Relaxed point defects in ThInPtLi (F-43m)

Each is one defect in a periodic cell, named by the atoms that it adds and removes. Nearby atoms may have rearranged, and its site needn't be the most stable one. Unless it was free, the lattice is the bulk crystal's, which may come from another functional.

Th in place of one Pt atom (In12Li12Pt11Th13, charge -3, atomic moments summing to 1.9 μB), loosely relaxed in r2SCAN:
48
Lattice="0 6.9133 -6.9133 0 -6.9133 -6.9133 -10.3699 0 -3.4566" pbc="T T T"
Th -6.852 -0.048 -13.756
In -3.486 0.007 -13.818
Pt -1.793 -1.809 -12.156
Pt -8.587 -1.741 -12.079
Li -5.086 -1.684 -12.053
Li -8.685 1.711 -12.118
Li -1.749 1.798 -12.094
Pt -5.094 1.684 -11.993
Th -6.831 -3.423 -10.417
In -3.477 -3.45 -10.373
In -3.474 3.438 -10.362
Th -6.925 3.459 -10.388
Th -0.036 -3.443 -10.345
In -0.093 -0.089 -10.271
In -6.933 0.004 -10.345
Th -3.41 -0.006 -10.335
Th -0.087 3.51 -10.28
Li -5.208 -5.233 -8.654
Pt -1.82 -5.209 -8.706
Li -8.675 -1.773 -8.66
Pt -5.116 -1.64 -8.651
Li -5.214 1.702 -8.664
Pt -5.128 5.108 -8.651
Th -8.694 -5.196 -8.639
Li -1.819 -1.751 -8.622
Pt -8.649 1.726 -8.638
Li -8.65 5.182 -8.646
Li -1.881 5.187 -8.604
Pt -1.801 1.758 -8.531
In -0.129 -3.387 -6.988
Th -0.038 -6.899 -6.919
Th -3.497 -3.46 -6.918
Th -6.927 -0.035 -6.898
In -3.473 -0.009 -6.901
Th -0.03 -0.036 -6.912
In -6.94 3.445 -6.928
Th -3.502 3.444 -6.892
In -0.034 3.443 -6.889
In -6.865 -3.419 -6.844
Pt -5.152 1.702 -5.264
Pt -8.718 -1.727 -5.161
Li -5.144 -1.733 -5.183
Li -8.631 1.739 -5.204
Li -1.778 1.726 -5.213
Pt -1.829 -1.682 -5.147
In -6.858 -0.091 -3.525
Th -3.504 -0.002 -3.462
In -0.051 0 -3.463

Th in place of one Pt atom (In12Li12Pt11Th13, charge -5, atomic moments summing to 1.9 μB), loosely relaxed in r2SCAN:
48
Lattice="0 6.9133 -6.9133 0 -6.9133 -6.9133 -10.3699 0 -3.4566" pbc="T T T"
In -3.481 0.004 -13.814
Th -6.814 -0.081 -13.711
Pt -1.817 -1.87 -12.121
Pt -8.606 -1.753 -12.077
Li -8.667 1.677 -12.112
Li -1.756 1.848 -12.132
Li -5.024 -1.622 -11.952
Pt -5.064 1.655 -11.935
In -3.491 -3.458 -10.364
Th -6.818 -3.419 -10.431
Th -0.02 -3.436 -10.355
In -3.461 3.444 -10.354
Th -6.923 3.457 -10.406
In -0.068 -0.054 -10.298
In -6.925 -0.006 -10.346
Th -3.333 0.027 -10.328
Th -0.071 3.492 -10.281
Li -5.235 -5.263 -8.662
Th -8.674 -5.161 -8.654
Pt -1.834 -5.142 -8.729
Li -8.686 -1.765 -8.69
Pt -5.082 -1.589 -8.699
Li -5.206 1.671 -8.681
Pt -5.158 5.102 -8.68
Li -8.631 5.225 -8.675
Li -1.82 -1.808 -8.629
Pt -8.642 1.709 -8.649
Li -1.854 5.109 -8.599
Pt -1.806 1.809 -8.474
In -0.14 -3.412 -6.975
Th -0.136 6.875 -6.956
Th -3.543 -3.465 -6.911
Th -6.936 -0.052 -6.901
In -3.461 -0.015 -6.901
Th -0.041 -0.04 -6.93
In -6.945 3.435 -6.93
In -0.024 3.444 -6.876
Th -3.543 3.47 -6.886
In -6.848 -3.415 -6.849
Pt -5.133 1.671 -5.27
Pt -8.738 -1.706 -5.155
Li -5.15 -1.693 -5.162
Li -8.673 1.719 -5.188
Li -1.796 1.752 -5.234
Pt -1.849 -1.691 -5.149
In -6.882 -0.056 -3.531
In -0.059 0.005 -3.483
Th -3.49 -0.005 -3.435

Th in place of one In atom (In11Li12Pt12Th13, charge +1), loosely relaxed in r2SCAN:
48
Lattice="0 6.9133 -6.9133 0 -6.9133 -6.9133 -10.3699 0 -3.4566" pbc="T T T"
Th -6.898 0.012 -13.82
In -3.462 -0.047 -13.823
Th -0.048 0.017 -13.812
Li -5.149 -1.734 -12.205
Pt -1.727 -1.775 -12.098
Pt -8.685 -1.69 -12.1
Li -1.834 1.624 -11.984
Pt -4.987 1.651 -12.04
Li -8.925 1.52 -11.909
Th -6.918 -3.457 -10.485
In -3.445 -3.488 -10.391
In -6.916 0.002 -10.396
In -0.01 -0.012 -10.402
Th -6.919 3.448 -10.44
In -3.454 3.435 -10.361
Th -3.454 -0.152 -10.271
Li -5.114 -5.21 -8.778
Li -5.175 1.78 -8.753
Pt -8.588 -5.094 -8.701
Li -1.638 -1.809 -8.659
Li -8.62 -1.688 -8.725
Pt -1.715 1.682 -8.66
Pt -8.659 1.764 -8.731
Li -8.623 5.206 -8.708
Pt -5.207 5.15 -8.659
Pt -1.699 -5.181 -8.649
Li -1.737 5.182 -8.63
Pt -5.418 -1.907 -8.424
In -6.934 3.499 -6.971
Th -3.372 -3.5 -6.896
In -0.019 -3.458 -6.931
In -3.48 -0.002 -6.926
Th -0.069 -0.041 -6.873
Th -6.951 0.135 -6.912
Th -10.353 3.448 -6.941
Th -3.452 3.431 -6.933
In -0.031 3.477 -6.931
Th -7.023 -3.615 -6.717
Pt -1.735 -1.753 -5.155
Pt -8.643 -1.631 -5.241
Li -5.093 -1.574 -5.18
Li -8.771 1.714 -5.154
Pt -5.105 1.714 -5.175
Li -1.753 1.762 -5.204
Th -0.048 -3.45 -3.469
In -6.929 0.003 -3.482
In -0.014 0.016 -3.458
Th -3.423 -0.021 -3.438

Th in place of one In atom (In11Li12Pt12Th13, charge +3), loosely relaxed in r2SCAN:
48
Lattice="0 6.9133 -6.9133 0 -6.9133 -6.9133 -10.3699 0 -3.4566" pbc="T T T"
Th -6.921 -0.124 -13.837
In -3.45 -0.026 -13.829
Pt -8.687 -1.752 -12.114
Li -5.148 -1.794 -12.149
Pt -1.715 -1.715 -12.12
Li -1.738 1.642 -12.116
Pt -5.238 1.762 -12.111
Li -8.773 1.61 -12.005
Th -6.931 -3.467 -10.45
In -3.453 -3.46 -10.39
In -6.955 -0.008 -10.382
Th -3.501 -0.038 -10.38
In -0.045 -0.015 -10.372
In -3.469 3.436 -10.379
Th -0.089 3.44 -10.37
Th -10.336 6.89 -10.37
Th -6.924 3.452 -10.26
Li -5.095 -5.32 -8.778
Li -1.725 -1.706 -8.703
Li -8.744 -1.646 -8.718
Pt -8.706 1.735 -8.659
Li -5.114 1.746 -8.664
Pt -1.772 1.681 -8.657
Pt -1.683 -5.228 -8.585
Pt -8.569 -5.119 -8.577
Pt -5.278 -1.775 -8.57
Li -8.749 5.129 -8.619
Pt -5.126 5.182 -8.644
Li -1.772 5.165 -8.622
Th -6.872 -3.483 -6.91
Th -3.349 -3.47 -6.92
In -0.024 -3.466 -6.929
In -3.472 -0.005 -6.915
Th -0.054 -0.018 -6.92
Th -6.936 0.129 -6.903
In -6.938 3.45 -6.914
Th -3.455 3.435 -6.915
In -0.042 3.447 -6.93
Pt -8.538 -1.818 -5.262
Pt -1.731 -1.733 -5.156
Pt -5.131 1.719 -5.155
Li -1.733 1.742 -5.237
Li -8.763 1.769 -5.192
Li -5.098 -1.589 -5.092
In -6.927 -0.009 -3.465
In -0.015 -0.004 -3.461
Th -0.041 3.446 -3.458
Th -3.395 -0.007 -3.446

Th in place of one In atom (In11Li12Pt12Th13, charge -1, atomic moments summing to 1.2 μB), loosely relaxed in r2SCAN:
48
Lattice="0 6.9133 -6.9133 0 -6.9133 -6.9133 -10.3699 0 -3.4566" pbc="T T T"
In -3.483 -0.045 -13.822
Th -0.059 0.016 -13.812
Th -6.929 0.086 -13.818
Pt -1.716 -1.79 -12.116
Pt -8.68 -1.687 -12.125
Li -5.177 -1.64 -12.147
Li -1.861 1.665 -12.054
Pt -4.948 1.538 -11.929
Li -8.936 1.561 -11.941
Th -6.926 -3.46 -10.483
Th -6.896 3.451 -10.525
In -3.461 -3.473 -10.397
In -6.918 -0.01 -10.395
In -0.018 -0.018 -10.406
Th -0.035 3.429 -10.388
Th -3.381 -0.137 -10.252
In -3.453 3.419 -10.342
Li -5.125 -5.23 -8.867
Li -5.215 1.742 -8.778
Pt -8.622 -5.088 -8.75
Li -8.613 -1.764 -8.707
Pt -8.63 1.763 -8.703
Li -8.582 5.177 -8.711
Pt -5.215 5.178 -8.663
Pt -1.746 -5.146 -8.62
Li -1.686 -1.852 -8.582
Pt -5.372 -1.822 -8.613
Pt -1.679 1.714 -8.594
Li -1.707 5.128 -8.6
In -6.931 3.497 -6.978
Th -3.512 -3.463 -6.882
In -0.05 -3.462 -6.929
In -3.471 0.007 -6.922
Th -0.038 -0.045 -6.866
Th -6.921 0.061 -6.922
Th -3.48 3.435 -6.918
Th -10.361 3.453 -6.933
In -0.015 3.473 -6.913
Th -6.867 -3.602 -6.686
Pt -8.724 -1.648 -5.251
Pt -1.754 -1.761 -5.184
Li -8.733 1.698 -5.176
Pt -5.11 1.668 -5.15
Li -1.755 1.767 -5.223
Li -5.055 -1.48 -5.086
In -6.964 -0.002 -3.479
In -0.017 0.011 -3.461
Th -3.392 -0.015 -3.419

Th in place of one In atom (In11Li12Pt12Th13, charge -3), loosely relaxed in r2SCAN:
48
Lattice="0 6.9133 -6.9133 0 -6.9133 -6.9133 -10.3699 0 -3.4566" pbc="T T T"
In -3.507 -0.05 -13.809
Th -6.942 0.215 -13.822
Pt -8.581 -1.706 -12.08
Li -5.363 -1.726 -12.125
Li -1.646 1.807 -12.055
Pt -1.73 -1.833 -12.043
Pt -5.054 1.768 -12.007
Li -8.757 1.55 -11.794
In -3.494 -3.451 -10.386
Th -3.397 -0.011 -10.379
In -0.01 -0.022 -10.39
Th -6.932 3.423 -10.367
In -3.442 3.44 -10.358
In -6.876 -0.022 -10.338
Th -6.912 -3.452 -10.171
Pt -8.902 -5.424 -8.905
Li -4.925 -5.316 -8.76
Li -8.813 -1.486 -8.782
Li -1.711 4.989 -8.813
Pt -1.781 -5.178 -8.721
Li -1.802 -1.826 -8.739
Pt -8.708 1.674 -8.705
Li -5.149 1.717 -8.701
Li -8.616 5.306 -8.682
Pt -1.715 1.769 -8.648
Pt -5.197 5.175 -8.635
Pt -5.043 -1.609 -8.545
Th -7.164 -3.694 -7.121
In -0.031 -3.468 -6.952
Th -0.182 6.802 -7.008
Th -10.123 -3.505 -6.908
Th -3.429 -3.468 -6.902
Th -0.098 -0.051 -6.938
Th -6.93 0.044 -6.922
In -3.447 0.038 -6.891
Th -10.332 3.436 -6.892
In -0.022 3.443 -6.891
In -6.945 3.492 -6.893
Th -3.48 3.456 -6.899
Li -5.231 -1.712 -5.193
Pt -5.2 1.747 -5.16
Li -1.723 1.794 -5.174
Pt -1.688 -1.776 -5.111
Pt -8.568 -1.652 -5.114
Li -8.628 1.696 -5.036
Th -3.44 -0.039 -3.491
In -6.923 -0.001 -3.443
In -0.006 -0.006 -3.449

Th in place of one In atom (In11Li12Pt12Th13, charge +2, atomic moments summing to 0.6 μB), loosely relaxed in r2SCAN:
48
Lattice="0 6.9133 -6.9133 0 -6.9133 -6.9133 -10.3699 0 -3.4566" pbc="T T T"
Th -6.911 -0.102 -13.829
In -3.462 -0.024 -13.82
Li -5.136 -1.758 -12.133
Pt -8.685 -1.747 -12.124
Pt -1.717 -1.725 -12.133
Li -1.761 1.647 -12.121
Pt -5.203 1.73 -12.074
Li -8.797 1.627 -12.035
Th -6.929 -3.456 -10.455
In -3.457 -3.462 -10.39
Th -0.042 -3.468 -10.371
In -6.948 -0.003 -10.386
Th -3.463 -0.049 -10.368
In -0.039 -0.012 -10.387
In -3.471 3.437 -10.375
Th -0.105 3.446 -10.368
Th -10.348 6.9 -10.371
Th -6.924 3.445 -10.279
Li -5.107 -5.325 -8.817
Li -8.74 -1.682 -8.693
Li -1.714 -1.726 -8.655
Li -5.117 1.712 -8.701
Pt -1.693 -5.217 -8.589
Pt -8.578 -5.098 -8.558
Pt -5.28 -1.769 -8.583
Pt -8.701 1.745 -8.649
Pt -1.755 1.682 -8.641
Li -8.737 5.134 -8.618
Pt -5.126 5.185 -8.65
Li -1.783 5.184 -8.573
Th -6.844 -3.501 -6.892
Th -3.386 -3.477 -6.919
In -0.026 -3.469 -6.927
In -3.47 0.001 -6.923
Th -0.039 -0.016 -6.912
Th -6.933 0.115 -6.912
Th -3.469 3.43 -6.914
In -6.931 3.453 -6.919
In -0.04 3.452 -6.929
Pt -8.554 -1.829 -5.283
Pt -1.739 -1.729 -5.197
Li -1.733 1.74 -5.239
Li -8.75 1.765 -5.208
Li -5.095 -1.565 -5.09
Pt -5.136 1.704 -5.142
In -6.941 -0.012 -3.468
Th -3.387 -0.01 -3.45
In -0.016 -0.006 -3.449

Th in place of one In atom (In11Li12Pt12Th13, charge -2, atomic moments summing to 0.6 μB), loosely relaxed in r2SCAN:
48
Lattice="0 6.9133 -6.9133 0 -6.9133 -6.9133 -10.3699 0 -3.4566" pbc="T T T"
In -3.498 -0.044 -13.799
Th -6.954 0.179 -13.819
Pt -8.579 -1.71 -12.07
Li -5.337 -1.736 -12.131
Li -1.652 1.755 -12.071
Pt -1.729 -1.826 -12.04
Pt -5.064 1.771 -12.023
Li -8.751 1.552 -11.79
In -3.487 -3.451 -10.378
In -6.872 -0.016 -10.354
Th -3.408 -0.026 -10.367
In -0.013 -0.025 -10.394
Th -6.926 3.434 -10.354
In -3.443 3.431 -10.361
Th -6.92 -3.458 -10.227
Pt -8.882 -5.403 -8.917
Li -8.771 -1.47 -8.758
Li -1.72 4.986 -8.81
Li -4.936 -5.309 -8.741
Pt -1.77 -5.182 -8.705
Li -1.777 -1.818 -8.741
Pt -8.702 1.677 -8.722
Li -5.134 1.719 -8.704
Li -8.645 5.297 -8.678
Pt -1.724 1.749 -8.646
Pt -5.196 5.201 -8.62
Pt -5.139 -1.64 -8.496
Th -7.153 -3.637 -7.101
In -0.032 -3.467 -6.952
Th -0.17 6.786 -7.016
Th -10.165 -3.531 -6.919
Th -3.41 -3.46 -6.891
Th -0.096 -0.052 -6.935
In -3.446 0.031 -6.895
Th -6.915 0.107 -6.904
Th -10.333 3.43 -6.896
In -0.025 3.437 -6.898
In -6.942 3.506 -6.9
Th -3.481 3.457 -6.903
Pt -8.528 -1.66 -5.188
Li -5.232 -1.7 -5.214
Li -1.734 1.793 -5.177
Pt -1.677 -1.789 -5.084
Pt -5.175 1.759 -5.14
Li -8.672 1.695 -5.033
Th -3.443 -0.037 -3.482
In -0.014 -0.002 -3.456
In -6.918 -0.003 -3.45

Th in place of one In atom (In11Li12Pt12Th13, charge -4, atomic moments summing to 0.6 μB), loosely relaxed in r2SCAN:
48
Lattice="0 6.9133 -6.9133 0 -6.9133 -6.9133 -10.3699 0 -3.4566" pbc="T T T"
In -3.511 -0.05 -13.808
In -10.365 -0.015 -13.838
Th -6.929 0.237 -13.818
Pt -8.567 -1.696 -12.102
Li -5.377 -1.728 -12.117
Pt -1.71 -1.848 -12.024
Pt -5.043 1.725 -11.968
Li -1.635 1.829 -12.046
Li -8.751 1.555 -11.799
In -3.505 -3.45 -10.396
Th -3.374 -0.013 -10.38
Th -6.928 3.428 -10.385
In -3.441 3.433 -10.358
In -6.865 -0.012 -10.342
Th -6.925 -3.448 -10.154
Pt -8.908 -5.426 -8.907
Li -4.929 -5.318 -8.798
Li -8.799 -1.459 -8.804
Li -1.706 4.951 -8.839
Pt -1.801 -5.157 -8.729
Li -1.819 -1.851 -8.726
Pt -8.707 1.663 -8.705
Li -5.145 1.702 -8.7
Pt -1.705 1.784 -8.651
Li -8.623 5.332 -8.681
Pt -5.027 -1.587 -8.584
Pt -5.203 5.166 -8.627
Th -7.166 -3.672 -7.145
Th -0.206 6.805 -7.005
Th -10.097 -3.49 -6.915
Th -3.472 -3.474 -6.898
In -0.038 -3.456 -6.947
Th -6.937 -0.001 -6.915
In -3.447 0.04 -6.893
Th -0.098 -0.046 -6.947
Th -10.321 3.436 -6.887
In -0.014 3.445 -6.887
In -6.939 3.48 -6.895
Th -3.473 3.456 -6.899
Li -5.206 -1.705 -5.172
Pt -5.203 1.732 -5.165
Li -1.719 1.795 -5.167
Pt -1.712 -1.771 -5.125
Pt -8.609 -1.646 -5.066
Li -8.631 1.679 -5.025
Th -3.438 -0.042 -3.482
In -6.922 -0.003 -3.441
In -0.012 -0.012 -3.445

Pt in place of one Li atom (In12Li11Pt13Th12, charge +1, atomic moments summing to 1.3 μB), loosely relaxed in r2SCAN:
48
Lattice="0 6.9133 -6.9133 0 -6.9133 -6.9133 -10.3699 0 -3.4566" pbc="T T T"
In -3.447 0.006 -13.85
Th -6.934 -0.027 -13.836
Li -1.784 1.723 -12.202
Pt -8.638 -1.749 -12.12
Li -5.208 -1.737 -12.085
Pt -1.722 -1.718 -12.096
Pt -5.191 1.59 -12.127
Li -8.675 1.71 -12.131
Th -6.872 3.485 -10.483
Th -6.943 -3.469 -10.398
In -3.437 -3.458 -10.355
Th -10.348 -0.006 -10.38
In -6.956 0.011 -10.363
Th -3.438 -0.008 -10.362
In -0.026 -0.022 -10.384
In -10.355 3.445 -10.353
Th -0.02 3.416 -10.396
In -3.439 3.446 -10.345
Pt -5.214 -1.758 -8.742
Li -5.277 1.72 -8.665
Li -8.629 5.116 -8.7
Li -1.667 5.186 -8.653
Pt -8.644 -5.191 -8.638
Li -5.201 -5.155 -8.64
Pt -1.714 -5.1 -8.571
Li -1.747 -1.814 -8.624
Li -8.628 -1.695 -8.625
Pt -8.595 1.711 -8.645
Pt -1.673 1.73 -8.603
Pt -5.184 5.191 -8.612
In -6.966 -3.497 -6.957
In -6.947 3.41 -6.978
Th 0 -6.904 -6.908
In -0.017 -3.461 -6.926
In -10.365 0.034 -6.921
In -3.45 0.015 -6.92
Th -10.363 3.461 -6.922
Th -3.448 3.482 -6.927
Th -3.552 -3.397 -6.842
Th -6.845 -0.091 -6.847
Li -8.657 1.703 -5.262
Pt -8.761 -1.768 -5.24
Pt -1.652 -1.704 -5.175
Pt -5.14 1.833 -5.201
Li -1.704 1.771 -5.248
Pt -5.001 -1.558 -4.935
In -6.936 0.014 -3.467
Th -3.379 0.077 -3.402

Pt in place of one Li atom (In12Li11Pt13Th12, charge -1), loosely relaxed in r2SCAN:
48
Lattice="0 6.9133 -6.9133 0 -6.9133 -6.9133 -10.3699 0 -3.4566" pbc="T T T"
Th -6.937 -0.032 -13.848
In -3.457 -0.004 -13.841
Pt -5.202 1.577 -12.15
Li -1.789 1.749 -12.211
Pt -8.64 -1.752 -12.108
Li -5.205 -1.737 -12.104
Pt -1.707 -1.731 -12.076
Li -8.638 1.7 -12.138
Th -6.857 3.478 -10.495
Th -6.932 -3.473 -10.401
In -3.459 -3.449 -10.366
Th -10.352 0.002 -10.382
In -6.946 -0.004 -10.369
Th -3.451 0.009 -10.371
In -0.017 -0.032 -10.386
In -3.446 3.446 -10.363
Th -0.014 3.403 -10.383
In -10.36 3.451 -10.359
Pt -5.195 -1.752 -8.759
Li -8.667 -1.731 -8.658
Li -8.631 5.096 -8.72
Li -1.653 5.172 -8.677
Pt -8.659 -5.178 -8.634
Li -5.173 -5.171 -8.631
Li -1.769 -1.799 -8.631
Pt -8.597 1.722 -8.642
Li -5.267 1.72 -8.645
Pt -1.672 1.716 -8.607
Pt -5.187 5.179 -8.57
Pt -1.738 -5.081 -8.542
In -6.965 -3.493 -6.961
In -6.945 3.412 -6.976
Th -0.005 -6.901 -6.911
In -0.019 -3.456 -6.927
Th -6.854 -0.113 -6.864
In -10.346 0.028 -6.921
In -3.467 0.004 -6.913
Th -10.368 3.45 -6.912
Th -3.437 3.48 -6.934
Th -3.58 -3.362 -6.818
Li -8.645 1.706 -5.272
Li -1.714 1.777 -5.271
Pt -8.779 -1.766 -5.211
Pt -1.569 -1.72 -5.175
Pt -5.138 1.842 -5.228
Pt -5.023 -1.485 -4.824
In -6.976 0.019 -3.466
Th -3.342 0.085 -3.409

Pt in place of one Li atom (In12Li11Pt13Th12, charge +2, atomic moments summing to 0.6 μB), loosely relaxed in r2SCAN:
48
Lattice="0 6.9133 -6.9133 0 -6.9133 -6.9133 -10.3699 0 -3.4566" pbc="T T T"
In -3.449 0.006 -13.85
Th -6.939 -0.04 -13.829
Li -1.783 1.714 -12.207
Pt -8.647 -1.754 -12.117
Li -5.203 -1.755 -12.077
Pt -1.716 -1.707 -12.101
Pt -5.188 1.585 -12.117
Li -8.681 1.708 -12.125
Th -6.862 3.474 -10.481
Th -10.365 -6.909 -10.369
Th -6.948 -3.459 -10.393
Th -10.356 -0.013 -10.375
In -6.96 0.012 -10.366
Th -3.427 -0.006 -10.361
In -0.026 -0.017 -10.381
Th -0.022 3.415 -10.403
In -3.426 -3.459 -10.344
In -10.347 3.442 -10.349
In -3.437 3.443 -10.346
Pt -5.211 -1.756 -8.738
Li -5.266 1.719 -8.671
Li -8.627 5.116 -8.699
Pt -8.646 -5.191 -8.645
Li -5.207 -5.153 -8.632
Pt -1.711 -5.11 -8.58
Li -1.744 -1.823 -8.622
Li -8.613 -1.683 -8.607
Pt -8.597 1.696 -8.638
Pt -1.663 1.746 -8.598
Pt -5.19 5.194 -8.635
Li -1.679 5.206 -8.649
In -6.967 -3.506 -6.958
In -6.945 3.406 -6.982
In -0.02 -3.468 -6.931
In -3.447 0.027 -6.925
Th -10.362 3.461 -6.929
Th -3.446 3.498 -6.924
Th -3.557 -3.414 -6.845
Th -6.824 -0.08 -6.844
Pt -8.744 -1.769 -5.267
Li -8.651 1.699 -5.26
Pt -1.713 -1.701 -5.169
Pt -5.141 1.85 -5.193
Li -1.71 1.78 -5.241
Pt -5.002 -1.57 -4.964
In -6.918 0.014 -3.461
In -0.01 0.043 -3.467
Th -3.398 0.092 -3.398

Pt in place of one Li atom (In12Li11Pt13Th12, charge -2, atomic moments summing to 0.6 μB), loosely relaxed in r2SCAN:
48
Lattice="0 6.9133 -6.9133 0 -6.9133 -6.9133 -10.3699 0 -3.4566" pbc="T T T"
Th -6.925 0.008 -13.829
In -3.449 0.009 -13.849
Li -1.766 1.735 -12.164
Pt -8.644 -1.736 -12.114
Li -5.198 -1.735 -12.107
Pt -1.681 -1.729 -12.095
Pt -5.153 1.561 -12.078
Li -8.653 1.742 -12.107
Th -6.935 -3.466 -10.376
In -3.441 -3.466 -10.362
Th -10.337 0.009 -10.379
In -6.936 -0.002 -10.365
Th -3.419 -0.015 -10.37
In -0.003 -0.021 -10.38
Th -0.006 3.431 -10.369
In -10.363 3.463 -10.358
Th -6.863 3.483 -10.426
In -3.442 3.437 -10.344
Pt -5.166 -1.73 -8.79
Li -5.098 -5.174 -8.678
Li -5.236 1.723 -8.677
Li -8.647 5.148 -8.678
Li -1.706 5.25 -8.672
Pt -8.685 -5.184 -8.637
Pt -1.781 -5.17 -8.635
Li -1.736 -1.777 -8.622
Li -8.674 -1.719 -8.633
Pt -8.606 1.73 -8.632
Pt -1.653 1.717 -8.62
Pt -5.167 5.18 -8.499
Th -0.002 -6.889 -6.913
In -6.941 -3.47 -6.935
In -0.029 -3.473 -6.948
Th -6.848 -0.049 -6.864
In -3.446 0.026 -6.946
Th -10.367 3.443 -6.911
In -6.931 3.449 -6.932
Th -3.418 3.466 -6.917
Th -3.534 -3.372 -6.812
Li -8.626 1.707 -5.256
Pt -8.779 -1.726 -5.186
Pt -1.537 -1.717 -5.205
Li -1.738 1.718 -5.205
Pt -5.159 1.89 -5.185
Pt -5.258 -1.701 -5.114
Th -3.489 -0.055 -3.538
In -0.004 0.028 -3.455
In -6.942 0.022 -3.44

Pt in place of one Th atom (In12Li12Pt13Th11, charge -2), loosely relaxed in r2SCAN:
48
Lattice="0 6.9133 -6.9133 0 -6.9133 -6.9133 -10.3699 0 -3.4566" pbc="T T T"
Th -6.908 -0.009 -13.862
In -3.498 0.093 -13.86
Th -10.186 -3.438 -13.756
In -10.322 0.042 -13.728
Li -0.926 1.055 -12.771
Li -8.507 1.729 -12.085
Pt -5.256 1.784 -12.078
Li -5.229 -1.66 -12.044
Pt -8.578 -1.635 -12.015
Pt -1.634 -1.75 -11.828
Th -6.918 -3.449 -10.384
Th -3.384 0.035 -10.388
In -3.591 3.398 -10.424
Th -0.002 3.391 -10.422
In -10.343 3.504 -10.444
In -10.335 -3.362 -10.346
In -3.424 -3.404 -10.294
In -6.87 0.026 -10.319
Th -10.365 0.091 -10.308
Th -6.953 3.552 -10.281
Li -9.356 5.992 -9.306
Li -1.994 4.794 -9.1
Li -1.655 -1.75 -8.712
Pt -8.534 -5.114 -8.586
Pt -1.649 -5.052 -8.623
Li -5.195 -5.035 -8.586
Li -8.605 -1.685 -8.605
Pt -5.153 -1.695 -8.593
Pt -8.559 1.734 -8.606
Li -5.153 1.724 -8.61
Pt -1.778 1.797 -8.623
Pt -5.112 5.186 -8.645
Pt -0.956 6.071 -7.534
In -6.889 -3.394 -6.891
In -3.454 0.037 -6.899
In -6.825 3.507 -6.88
Th -3.38 3.557 -6.853
Th -3.358 -3.428 -6.841
Th -6.932 0.105 -6.813
Pt -8.649 -1.725 -5.185
Li -5.185 -1.694 -5.203
Pt -5.071 1.806 -5.152
Pt -1.689 -1.653 -5.103
Li -1.725 1.828 -5.072
Li -9.426 0.97 -4.322
In -6.864 0.042 -3.433
Th -3.429 0.051 -3.405
In -0.033 -0.034 -3.342

Pt in place of one Th atom (In12Li12Pt13Th11, charge -4), loosely relaxed in r2SCAN:
48
Lattice="0 6.9133 -6.9133 0 -6.9133 -6.9133 -10.3699 0 -3.4566" pbc="T T T"
Th -6.917 -0.026 -13.861
Th -10.182 -3.433 -13.786
In -10.336 0.036 -13.755
In -3.493 0.035 -13.803
Li -0.955 1.046 -12.783
Li -8.549 1.777 -12.105
Pt -5.272 1.752 -12.083
Pt -8.592 -1.624 -11.999
Li -5.17 -1.638 -12.019
Pt -1.681 -1.743 -11.851
In -3.596 3.396 -10.453
Th -6.916 -3.454 -10.376
Th -3.393 0.072 -10.365
In -10.346 -3.367 -10.336
In -3.429 -3.393 -10.301
In -6.879 0.034 -10.321
Th -10.36 0.094 -10.29
Th -6.962 3.529 -10.274
Li -9.408 6.01 -9.374
Li -2.02 4.709 -9.067
Li -1.663 -1.763 -8.721
Pt -8.545 -5.113 -8.585
Li -5.19 -5.068 -8.588
Pt -1.657 -4.972 -8.65
Li -8.575 -1.667 -8.59
Pt -5.15 -1.707 -8.593
Pt -8.523 1.72 -8.586
Li -5.17 1.731 -8.634
Pt -1.719 1.797 -8.608
Pt -5.102 5.169 -8.637
Pt -0.979 6.157 -7.674
Th -10.343 -3.485 -6.952
In -6.885 -3.419 -6.882
In -3.44 0.028 -6.882
In -6.813 3.491 -6.868
In -0.034 3.564 -6.929
Th -3.385 -3.447 -6.846
Th -6.905 0.085 -6.816
Th -3.39 3.527 -6.826
Pt -8.542 -1.757 -5.207
Li -5.188 -1.69 -5.18
Pt -1.724 -1.675 -5.116
Pt -5.079 1.776 -5.122
Li -1.697 1.855 -5.041
Li -9.404 1 -4.371
In -6.876 0.034 -3.428
Th -3.392 0.064 -3.367
In -0.013 -0.02 -3.345

Pt in place of one Th atom (In12Li12Pt13Th11, charge -3, atomic moments summing to 0.6 μB), loosely relaxed in r2SCAN:
48
Lattice="0 6.9133 -6.9133 0 -6.9133 -6.9133 -10.3699 0 -3.4566" pbc="T T T"
Th -6.91 -0.017 -13.857
Th -10.183 -3.429 -13.774
In -3.489 0.051 -13.821
In -10.331 0.041 -13.744
Li -0.943 1.05 -12.778
Li -8.534 1.761 -12.107
Pt -5.265 1.768 -12.078
Pt -8.588 -1.629 -12.004
Li -5.189 -1.646 -12.028
Pt -1.665 -1.744 -11.859
Th -6.913 -3.452 -10.377
Th -3.386 0.054 -10.371
In -3.596 3.399 -10.439
In -10.34 -3.362 -10.34
In -3.427 -3.398 -10.298
In -6.875 0.031 -10.321
Th -10.362 0.094 -10.301
Th -6.961 3.536 -10.275
Li -9.39 6.013 -9.352
Li -2.021 4.727 -9.055
Li -1.658 -1.765 -8.713
Pt -8.54 -5.114 -8.581
Li -5.194 -5.06 -8.584
Pt -1.649 -4.994 -8.645
Li -8.584 -1.676 -8.605
Pt -5.152 -1.702 -8.594
Pt -8.544 1.724 -8.587
Li -5.168 1.722 -8.629
Pt -1.746 1.801 -8.616
Pt -5.106 5.175 -8.637
Pt -0.954 6.141 -7.643
Th -10.366 -3.498 -6.961
In -0.011 3.55 -6.963
In -6.886 -3.408 -6.884
In -3.447 0.029 -6.889
In -6.818 3.496 -6.867
Th -3.372 -3.444 -6.845
Th -6.919 0.091 -6.813
Th -3.4 3.524 -6.838
Pt -8.587 -1.744 -5.194
Li -5.187 -1.691 -5.183
Pt -1.707 -1.66 -5.115
Pt -5.079 1.778 -5.124
Li -1.704 1.845 -5.049
Li -9.402 1.002 -4.353
In -6.867 0.037 -3.426
Th -3.409 0.049 -3.379
In -0.016 -0.03 -3.348
